Relaxed structures: Ibam V6Si5(010) on P63/mmc Ti(10-10)

2 cells of V6Si5(010) on 5 of Ti(10-10), with [001] along [0001]; the film is strained by −1.5% and −3.2% in the plane and +1.7% along its normal. The learned potential PET-MAD placed the film on the substrate, for up to three pairs of terminations. DFT then relaxed up to 6 Å on each side of the interface, with the rest of the substrate held and the rest of the film rigid, and the same atoms of each slab alone.

The interface (40 Si, 50 Ti and 48 V atoms), relaxed in r2SCAN+rVV10:
138
Lattice="0 4.6375 0 -14.65 0 0 0 0 40.32" pbc="T T F"
Ti -11.732 3.482 6.514
Ti -8.802 3.482 6.514
Ti -5.872 3.482 6.514
Ti -2.942 3.482 6.514
Ti -0.012 3.482 6.514
Ti -13.195 1.16 7.314
Ti -10.265 1.16 7.314
Ti -7.335 1.16 7.314
Ti -4.405 1.16 7.314
Ti -1.475 1.16 7.314
Ti -13.191 3.482 8.902
Ti -10.261 3.482 8.902
Ti -7.331 3.482 8.902
Ti -4.401 3.482 8.902
Ti -1.471 3.482 8.902
Ti -11.724 1.164 9.718
Ti -8.794 1.164 9.718
Ti -5.864 1.164 9.718
Ti -2.934 1.164 9.718
Ti -0.004 1.164 9.718
Ti -11.72 3.478 11.408
Ti -8.79 3.478 11.408
Ti -5.86 3.478 11.408
Ti -2.93 3.478 11.408
Ti 0 3.478 11.408
Ti -13.185 1.159 12.253
Ti -10.255 1.159 12.253
Ti -7.325 1.159 12.253
Ti -4.395 1.159 12.253
Ti -1.465 1.159 12.253
Ti -10.26 3.48 13.884
Ti -7.29 3.488 13.89
Ti -1.452 3.48 13.929
Ti -13.158 3.453 14.079
Ti -4.363 3.491 14.054
Ti -8.829 1.242 14.643
Ti -5.963 1.158 14.73
Ti -11.59 1.027 14.814
Ti -2.838 1.185 14.838
Ti -0.027 1.157 14.781
Ti -8.69 3.652 16.164
Ti -0.069 3.502 16.44
Ti -2.966 3.575 16.6
Ti -11.532 3.07 16.665
Ti -5.799 3.619 16.664
Ti -4.578 1.272 17.01
Ti -13.044 0.815 17.093
Ti -7.474 1.504 17.145
Ti -10.031 0.778 17.541
Ti -1.352 1.159 17.604
Si -9.315 3.097 18.53
Si -1.511 3.437 18.674
Si -13.734 2.544 18.751
Si -4.516 4.287 18.938
Si -6.002 2.137 19.011
Si -11.856 4.255 19.035
V -7.203 4.399 19.081
V -3.467 2.014 19.303
V -11.284 1.929 19.409
V -14.312 0.189 19.452
V -8.176 1.964 20.457
V -9.937 4.408 20.631
V -2.581 4.496 20.618
V -0.824 2.1 20.663
V -5.361 0.901 21.103
V -5.351 3.231 21.108
V -12.705 0.923 21.236
V -12.73 3.231 21.163
Si -7.552 4.351 21.543
Si -10.515 2.085 21.663
Si -3.204 2.112 21.672
Si -0.233 4.418 21.709
Si -6.834 2.063 22.726
Si -14.16 2.11 22.818
Si -11.244 4.376 22.798
Si -3.933 4.417 22.775
V -9.021 0.902 23.191
V -1.721 0.947 23.231
V -9.019 3.229 23.199
V -1.726 3.264 23.233
V -11.87 2.079 23.928
V -4.56 2.089 23.913
V -13.525 4.414 23.937
V -6.221 4.393 23.876
V -14.553 2.083 25.136
V -7.228 2.083 25.136
V -10.841 4.404 25.137
V -3.516 4.404 25.137
Si -9.725 2.097 25.229
Si -2.4 2.097 25.229
Si -8.347 4.391 25.227
Si -1.022 4.391 25.227
Si -12.697 0.924 26.229
Si -5.372 0.924 26.229
Si -12.695 3.242 26.225
Si -5.37 3.242 26.225
Si -8.349 2.068 27.221
Si -1.024 2.068 27.221
Si -9.723 4.413 27.221
Si -2.398 4.413 27.221
V -10.84 2.082 27.316
V -3.515 2.082 27.316
V -14.554 4.399 27.312
V -7.229 4.399 27.312
V -13.533 2.084 28.561
V -6.208 2.084 28.561
V -11.864 4.399 28.562
V -4.539 4.399 28.562
V -9.037 0.922 29.234
V -1.712 0.922 29.234
V -9.036 3.24 29.226
V -1.711 3.24 29.226
Si -11.246 2.094 29.668
Si -3.921 2.094 29.668
Si -14.15 4.389 29.666
Si -6.825 4.389 29.666
Si -7.543 2.081 30.804
Si -0.218 2.081 30.804
Si -10.53 4.401 30.805
Si -3.205 4.401 30.805
V -12.699 0.921 31.262
V -5.374 0.921 31.262
V -12.7 3.241 31.381
V -5.375 3.241 31.381
V -9.919 2.1 31.801
V -2.594 2.1 31.801
V -8.149 4.384 31.797
V -0.824 4.384 31.797
V -14.505 2.289 33.173
V -7.18 2.289 33.173
V -10.892 4.195 33.173
V -3.567 4.195 33.173
Si -11.877 1.873 33.409
Si -4.552 1.873 33.409
Si -13.526 4.615 33.408
Si -6.201 4.615 33.408
Si -9.027 0.911 33.906
Si -1.702 0.911 33.906

The strained slab of Ibam V6Si5(010) alone (40 Si and 48 V atoms), relaxed in r2SCAN+rVV10:
88
Lattice="0 4.6375 0 -14.65 0 0 0 0 28.8" pbc="T T F"
Si -9.028 3.247 6.742
Si -1.728 3.276 6.743
Si -13.564 2.371 7.147
Si -11.848 4.159 7.148
Si -6.233 2.369 7.152
Si -4.529 4.162 7.153
V -14.491 0.048 7.463
V -7.167 0.043 7.463
V -10.92 1.844 7.464
V -3.594 1.849 7.462
V -8.152 2.058 8.822
V -0.835 2.067 8.82
V -9.925 4.46 8.819
V -2.607 4.471 8.821
V -12.705 0.945 9.27
V -5.38 0.946 9.274
V -12.705 3.264 9.347
V -5.38 3.264 9.352
Si -10.534 2.112 9.82
Si -3.211 2.118 9.819
Si -7.549 4.41 9.82
Si -0.226 4.416 9.82
Si -14.15 2.09 10.954
Si -6.825 2.088 10.956
Si -11.261 4.438 10.954
Si -3.936 4.44 10.957
V -9.043 0.944 11.384
V -1.718 0.947 11.384
V -9.043 3.263 11.384
V -1.718 3.265 11.384
V -11.874 2.106 12.079
V -4.55 2.107 12.08
V -13.537 4.422 12.08
V -6.211 4.421 12.081
V -14.56 2.104 13.306
V -7.235 2.104 13.306
V -10.848 4.425 13.307
V -3.523 4.425 13.307
Si -9.733 2.118 13.399
Si -2.408 2.118 13.399
Si -8.355 4.412 13.397
Si -1.03 4.412 13.397
Si -12.704 0.945 14.399
Si -5.38 0.945 14.399
Si -12.703 3.263 14.395
Si -5.378 3.263 14.395
Si -8.356 2.089 15.391
Si -1.031 2.089 15.391
Si -9.731 4.434 15.391
Si -2.406 4.434 15.391
V -10.847 2.103 15.487
V -3.522 2.103 15.487
V -14.561 4.419 15.482
V -7.236 4.419 15.482
V -13.54 2.105 16.731
V -6.215 2.105 16.731
V -11.871 4.42 16.732
V -4.546 4.42 16.732
V -9.044 0.943 17.404
V -1.719 0.943 17.404
V -9.044 3.261 17.396
V -1.719 3.261 17.396
Si -11.254 2.115 17.839
Si -3.929 2.115 17.839
Si -14.157 4.41 17.836
Si -6.832 4.41 17.836
Si -7.55 2.102 18.974
Si -0.225 2.102 18.974
Si -10.537 4.421 18.975
Si -3.212 4.421 18.975
V -12.707 0.942 19.432
V -5.382 0.942 19.432
V -12.707 3.262 19.552
V -5.382 3.262 19.552
V -9.927 2.12 19.971
V -2.602 2.12 19.971
V -8.156 4.405 19.968
V -0.832 4.405 19.968
V -14.512 2.31 21.343
V -7.187 2.31 21.343
V -10.899 4.216 21.343
V -3.574 4.216 21.343
Si -11.884 1.894 21.579
Si -4.559 1.894 21.579
Si -13.533 4.636 21.578
Si -6.208 4.636 21.578
Si -9.034 0.932 22.076
Si -1.709 0.932 22.076

The interface (40 Si, 50 Ti and 48 V atoms), relaxed in r2SCAN+rVV10:
138
Lattice="0 4.6375 0 -14.65 0 0 0 0 40.32" pbc="T T F"
Ti -11.732 3.482 6.657
Ti -8.802 3.482 6.657
Ti -5.872 3.482 6.657
Ti -2.942 3.482 6.657
Ti -0.012 3.482 6.657
Ti -13.195 1.16 7.458
Ti -10.265 1.16 7.458
Ti -7.335 1.16 7.458
Ti -4.405 1.16 7.458
Ti -1.475 1.16 7.458
Ti -13.191 3.482 9.045
Ti -10.261 3.482 9.045
Ti -7.331 3.482 9.045
Ti -4.401 3.482 9.045
Ti -1.471 3.482 9.045
Ti -11.724 1.164 9.862
Ti -8.794 1.164 9.862
Ti -5.864 1.164 9.862
Ti -2.934 1.164 9.862
Ti -0.004 1.164 9.862
Ti -11.72 3.478 11.551
Ti -8.79 3.478 11.551
Ti -5.86 3.478 11.551
Ti -2.93 3.478 11.551
Ti 0 3.478 11.551
Ti -13.185 1.159 12.397
Ti -10.255 1.159 12.397
Ti -7.325 1.159 12.397
Ti -4.395 1.159 12.397
Ti -1.465 1.159 12.397
Ti -1.539 3.476 14.044
Ti -7.368 3.493 14.084
Ti -10.245 3.493 14.171
Ti -4.455 3.472 14.178
Ti -13.213 3.479 14.281
Ti -11.503 1.217 14.795
Ti -5.912 1.207 14.848
Ti -0.241 1.192 14.804
Ti -8.724 1.149 14.905
Ti -2.946 1.132 14.851
Ti -13.202 1.117 16.597
Ti -2.939 3.375 16.636
Ti -0.13 3.429 16.636
Ti -6.147 3.623 16.628
Ti -9.024 3.429 16.745
Ti -4.441 1.209 17.15
Ti -11.908 3.441 17.051
Ti -10.388 1.091 17.217
Ti -1.568 1.044 17.342
Ti -7.481 1.241 17.436
Si -13.725 0.006 18.776
Si -13.708 2.335 18.763
Si -5.902 2.522 18.907
Si -5.79 0.213 19.017
Si -3.329 4.207 19.043
Si -10.446 3.576 19.17
Si -9.115 1.357 19.357
V -7.949 3.675 19.432
V -11.659 1.231 19.533
V -1.016 3.434 19.608
Si -1.505 1.13 19.734
V -3.779 1.879 19.726
V -12.566 3.56 20.81
V -7.056 1.339 20.857
V -5.169 3.644 21.023
V -14.236 1.248 21.084
V -9.796 0.128 21.425
V -9.798 2.458 21.431
V -2.508 0.078 21.61
V -2.43 2.411 21.675
Si -7.623 3.63 21.909
Si -11.925 1.267 21.966
Si -4.653 1.316 21.992
Si -0.258 3.589 21.975
Si -8.349 1.291 23.084
Si -11.238 3.595 23.084
Si -0.985 1.225 23.177
Si -3.946 3.601 23.186
V -6.159 0.136 23.548
V -6.159 2.459 23.548
V -13.426 0.1 23.557
V -13.434 2.428 23.559
V -10.624 1.279 24.241
V -3.299 1.279 24.241
V -8.96 3.595 24.239
V -1.635 3.595 24.239
V -7.936 1.278 25.488
V -0.611 1.278 25.488
V -11.648 3.595 25.487
V -4.323 3.595 25.487
Si -12.767 1.265 25.577
Si -5.442 1.265 25.577
Si -14.145 3.609 25.579
Si -6.82 3.609 25.579
Si -9.79 0.117 26.576
Si -2.465 0.117 26.576
Si -9.792 2.436 26.579
Si -2.467 2.436 26.579
Si -14.143 1.288 27.571
Si -6.818 1.288 27.571
Si -12.768 3.58 27.571
Si -5.443 3.58 27.571
V -11.649 1.273 27.663
V -4.324 1.273 27.663
V -7.935 3.594 27.667
V -0.61 3.594 27.667
V -8.958 1.276 28.883
V -1.633 1.276 28.883
V -10.624 3.592 28.878
V -3.3 3.592 28.878
V -13.456 0.114 29.571
V -6.131 0.114 29.571
V -13.456 2.432 29.579
V -6.131 2.432 29.579
Si -11.246 1.273 30.012
Si -3.921 1.273 30.012
Si -8.337 3.595 30.016
Si -1.012 3.595 30.016
Si -7.611 1.271 31.141
Si -0.286 1.271 31.141
Si -11.973 3.594 31.135
Si -4.648 3.594 31.135
V -9.796 0.116 31.659
V -2.471 0.116 31.659
V -9.794 2.433 31.655
V -2.469 2.433 31.655
V -12.551 1.276 32.181
V -5.226 1.276 32.181
V -14.351 3.591 32.185
V -7.026 3.591 32.185
V -7.885 1.272 33.472
V -0.56 1.272 33.472
V -11.709 3.595 33.468
V -4.384 3.595 33.468
Si -10.551 1.283 33.758
Si -3.226 1.283 33.758
Si -9.032 3.594 33.752
Si -1.707 3.594 33.752

The strained slab of Ibam V6Si5(010) alone (40 Si and 48 V atoms), relaxed in r2SCAN+rVV10:
88
Lattice="0 4.6375 0 -14.65 0 0 0 0 28" pbc="T T F"
Si -6.026 0.24 6.562
Si -13.351 2.314 6.562
Si -6.287 2.557 6.562
Si -13.612 4.634 6.562
Si -1.626 1 6.969
Si -8.951 1.554 6.97
Si -10.687 3.319 6.969
Si -3.362 3.872 6.969
V -11.488 1.021 7.317
V -4.163 1.532 7.317
V -0.825 3.34 7.317
V -8.15 3.851 7.317
V -14.366 1.23 8.668
V -7.04 1.324 8.668
V -12.597 3.549 8.668
V -5.272 3.643 8.668
V -9.819 0.117 9.126
V -2.494 2.436 9.127
V -2.494 0.117 9.188
V -9.819 2.436 9.188
Si -11.992 1.257 9.676
Si -4.667 1.299 9.676
Si -7.646 3.616 9.676
Si -0.321 3.573 9.676
Si -8.37 1.278 10.813
Si -1.045 1.274 10.813
Si -11.268 3.594 10.812
Si -3.943 3.598 10.812
V -13.478 0.102 11.248
V -6.16 0.133 11.248
V -13.486 2.421 11.253
V -6.153 2.452 11.253
V -10.65 1.278 11.929
V -3.326 1.278 11.929
V -8.987 3.594 11.926
V -1.662 3.594 11.926
V -7.962 1.278 13.175
V -0.637 1.278 13.175
V -11.674 3.595 13.174
V -4.349 3.595 13.174
Si -12.794 1.265 13.265
Si -5.469 1.265 13.265
Si -14.171 3.609 13.267
Si -6.846 3.609 13.267
Si -9.816 0.116 14.263
Si -2.491 0.116 14.263
Si -9.818 2.435 14.266
Si -2.493 2.435 14.266
Si -14.169 1.288 15.259
V -11.675 1.273 15.35
Si -6.844 1.288 15.259
V -4.35 1.273 15.35
Si -12.795 3.579 15.259
Si -5.47 3.579 15.259
V -7.961 3.593 15.354
V -0.636 3.593 15.354
V -8.985 1.276 16.57
V -1.659 1.276 16.57
V -10.651 3.592 16.565
V -3.326 3.592 16.565
V -13.482 0.114 17.258
V -6.157 0.114 17.258
V -13.482 2.432 17.266
V -6.157 2.432 17.266
Si -11.273 1.272 17.7
Si -3.948 1.272 17.7
Si -8.364 3.594 17.704
Si -1.039 3.594 17.704
Si -7.637 1.27 18.828
Si -0.312 1.27 18.828
Si -11.999 3.594 18.823
Si -4.674 3.594 18.823
V -9.822 0.115 19.347
V -2.497 0.115 19.347
V -9.82 2.432 19.343
V -2.495 2.432 19.343
V -12.577 1.275 19.869
V -5.252 1.275 19.869
V -14.377 3.59 19.872
V -7.052 3.59 19.872
V -7.912 1.272 21.159
V -0.587 1.272 21.159
V -11.736 3.595 21.155
V -4.41 3.595 21.155
Si -10.577 1.283 21.445
Si -3.252 1.283 21.445
Si -9.059 3.593 21.44
Si -1.734 3.593 21.44

The interface (40 Si, 50 Ti and 48 V atoms), relaxed in r2SCAN+rVV10:
138
Lattice="0 4.6375 0 -14.65 0 0 0 0 40.32" pbc="T T F"
Ti -11.732 3.482 6.641
Ti -8.802 3.482 6.641
Ti -5.872 3.482 6.641
Ti -2.942 3.482 6.641
Ti -0.012 3.482 6.641
Ti -13.195 1.16 7.441
Ti -10.265 1.16 7.441
Ti -7.335 1.16 7.441
Ti -4.405 1.16 7.441
Ti -1.475 1.16 7.441
Ti -13.191 3.482 9.029
Ti -10.261 3.482 9.029
Ti -7.331 3.482 9.029
Ti -4.401 3.482 9.029
Ti -1.471 3.482 9.029
Ti -11.724 1.164 9.845
Ti -8.794 1.164 9.845
Ti -5.864 1.164 9.845
Ti -2.934 1.164 9.845
Ti -0.004 1.164 9.845
Ti -11.72 3.478 11.535
Ti -8.79 3.478 11.535
Ti -5.86 3.478 11.535
Ti -2.93 3.478 11.535
Ti 0 3.478 11.535
Ti -13.185 1.159 12.38
Ti -10.255 1.159 12.38
Ti -7.325 1.159 12.38
Ti -4.395 1.159 12.38
Ti -1.465 1.159 12.38
Ti -10.299 3.469 14.045
Ti -4.408 3.474 14.056
Ti -1.499 3.475 14.146
Ti -13.154 3.45 14.176
Ti -7.36 3.447 14.218
Ti -0.037 1.157 14.723
Ti -8.95 1.128 14.817
Ti -3.018 1.114 14.85
Ti -5.688 1.185 14.793
Ti -11.617 1.13 15.019
Ti -8.904 3.447 16.512
Ti -14.571 3.426 16.622
Ti -5.87 3.853 16.643
Ti -7.266 1.517 16.75
Ti -3.074 3.688 16.78
Ti -13.421 1.097 17.007
Ti -1.548 1.164 16.983
Ti -11.585 3.124 17.162
Ti -4.241 1.714 17.513
Ti -10.086 0.72 17.764
Si -7.693 0.094 18.791
Si -0.295 0.196 18.906
Si -6.246 2.472 18.89
Si -13.459 2.733 18.908
V -1.403 2.582 19.043
V -5.071 0.083 19.103
V -8.86 2.489 19.086
V -12.384 0.366 19.157
V -2.417 0.267 20.309
V -11.357 2.586 20.323
V -4.16 2.558 20.418
V -9.658 0.219 20.493
V -6.93 1.338 20.972
V -14.226 1.435 20.974
V -6.927 3.674 20.959
V -14.227 3.753 21.015
Si -1.782 2.578 21.42
Si -4.745 0.227 21.464
Si -12.04 0.262 21.491
Si -9.074 2.531 21.48
Si -8.34 0.213 22.622
Si -1.066 0.261 22.573
Si -5.47 2.537 22.596
Si -12.751 2.567 22.587
V -10.551 1.394 23.046
V -3.256 1.401 23.017
V -10.554 3.716 23.044
V -3.259 3.713 23.028
V -13.415 0.25 23.727
V -0.407 2.57 23.725
V -6.079 0.22 23.755
V -7.723 2.542 23.761
V -8.761 0.238 24.952
V -1.436 0.238 24.952
Si -11.258 0.252 25.045
Si -3.933 0.252 25.045
Si -9.881 2.546 25.043
Si -2.556 2.546 25.043
V -12.374 2.559 24.953
V -5.049 2.559 24.953
Si -14.228 1.397 26.041
Si -6.904 1.397 26.041
Si -14.23 3.716 26.045
Si -6.905 3.716 26.045
Si -9.882 0.223 27.037
Si -2.557 0.223 27.037
Si -11.256 2.569 27.037
Si -3.931 2.569 27.037
V -12.373 0.237 27.133
V -5.048 0.237 27.133
V -8.762 2.554 27.128
V -1.437 2.554 27.128
V -7.741 0.24 28.377
V -0.416 0.24 28.377
V -13.397 2.554 28.378
V -6.072 2.554 28.378
V -10.569 1.395 29.038
V -3.244 1.395 29.038
V -10.569 3.714 29.046
V -3.244 3.714 29.046
Si -12.776 0.237 29.487
Si -5.451 0.237 29.487
Si -8.361 2.555 29.485
Si -1.036 2.555 29.485
Si -9.076 0.238 30.604
Si -1.751 0.238 30.604
Si -12.062 2.553 30.604
Si -4.737 2.553 30.604
V -14.233 1.396 31.137
V -6.908 1.396 31.137
V -14.231 3.713 31.13
V -6.906 3.713 31.13
V -9.676 2.557 31.648
V -2.351 2.557 31.648
V -11.46 0.238 31.652
V -4.135 0.238 31.652
V -8.651 0.24 32.962
V -1.326 0.24 32.962
V -12.485 2.549 32.961
V -5.16 2.549 32.961
Si -13.435 0.23 33.24
Si -6.11 0.23 33.24
Si -7.706 2.566 33.238
Si -0.381 2.566 33.238
Si -10.566 1.396 33.768
Si -3.241 1.396 33.768
Si -10.569 3.714 33.756
Si -3.244 3.714 33.756

The strained slab of Ibam V6Si5(010) alone (40 Si and 48 V atoms), relaxed in r2SCAN+rVV10:
88
Lattice="0 4.6375 0 -14.65 0 0 0 0 28" pbc="T T F"
Si -0.371 0.167 6.511
Si -7.703 0.327 6.511
Si -6.168 2.451 6.512
Si -13.5 2.604 6.512
V -5.074 0.149 6.848
V -12.396 0.275 6.847
V -1.475 2.494 6.847
V -8.798 2.63 6.848
V -9.704 0.231 8.106
V -2.378 0.228 8.103
V -11.492 2.549 8.103
V -4.167 2.544 8.106
V -14.261 1.387 8.62
V -6.935 3.707 8.61
V -6.935 1.388 8.665
V -14.26 3.706 8.655
Si -12.081 0.227 9.168
Si -4.755 0.227 9.167
Si -9.115 2.549 9.168
Si -1.79 2.549 9.168
Si -8.382 0.221 10.283
Si -1.057 0.232 10.282
Si -12.814 2.542 10.283
Si -5.488 2.555 10.283
V -10.599 1.387 10.716
V -3.272 1.388 10.716
V -10.597 3.707 10.722
V -3.274 3.707 10.722
V -13.421 0.227 11.405
V -6.097 0.229 11.405
V -7.774 2.547 11.407
V -0.449 2.548 11.406
V -8.79 0.228 12.64
V -1.465 0.228 12.64
V -12.403 2.548 12.641
V -5.078 2.548 12.641
Si -11.287 0.242 12.732
Si -3.962 0.242 12.732
Si -9.91 2.535 12.731
Si -2.585 2.535 12.731
Si -14.258 1.387 13.729
Si -6.933 1.387 13.729
Si -14.259 3.706 13.732
Si -6.934 3.706 13.732
Si -9.911 0.213 14.724
Si -2.586 0.213 14.724
Si -11.285 2.558 14.724
Si -3.96 2.558 14.724
V -12.402 0.226 14.82
V -5.077 0.226 14.82
V -8.791 2.543 14.816
V -1.466 2.543 14.816
V -7.77 0.229 16.064
V -0.445 0.229 16.064
V -13.426 2.544 16.066
V -6.101 2.544 16.066
V -10.598 1.385 16.726
V -3.273 1.385 16.726
V -10.599 3.704 16.733
V -3.274 3.704 16.733
Si -12.805 0.226 17.175
Si -5.48 0.226 17.175
Si -8.39 2.545 17.173
Si -1.065 2.545 17.173
Si -9.105 0.228 18.291
Si -1.78 0.228 18.291
Si -12.091 2.542 18.292
Si -4.766 2.542 18.292
V -14.262 1.386 18.824
V -6.937 1.386 18.824
V -14.261 3.703 18.818
V -6.936 3.703 18.818
V -11.489 0.228 19.34
V -4.164 0.228 19.34
V -9.705 2.547 19.335
V -2.38 2.547 19.335
V -8.681 0.23 20.65
V -1.356 0.23 20.65
V -12.515 2.538 20.648
V -5.19 2.538 20.648
Si -13.464 0.22 20.928
Si -6.139 0.22 20.928
Si -7.736 2.556 20.925
Si -0.411 2.556 20.925
Si -10.599 3.704 21.443
Si -3.273 3.704 21.443
Si -10.595 1.386 21.456
Si -3.27 1.386 21.456
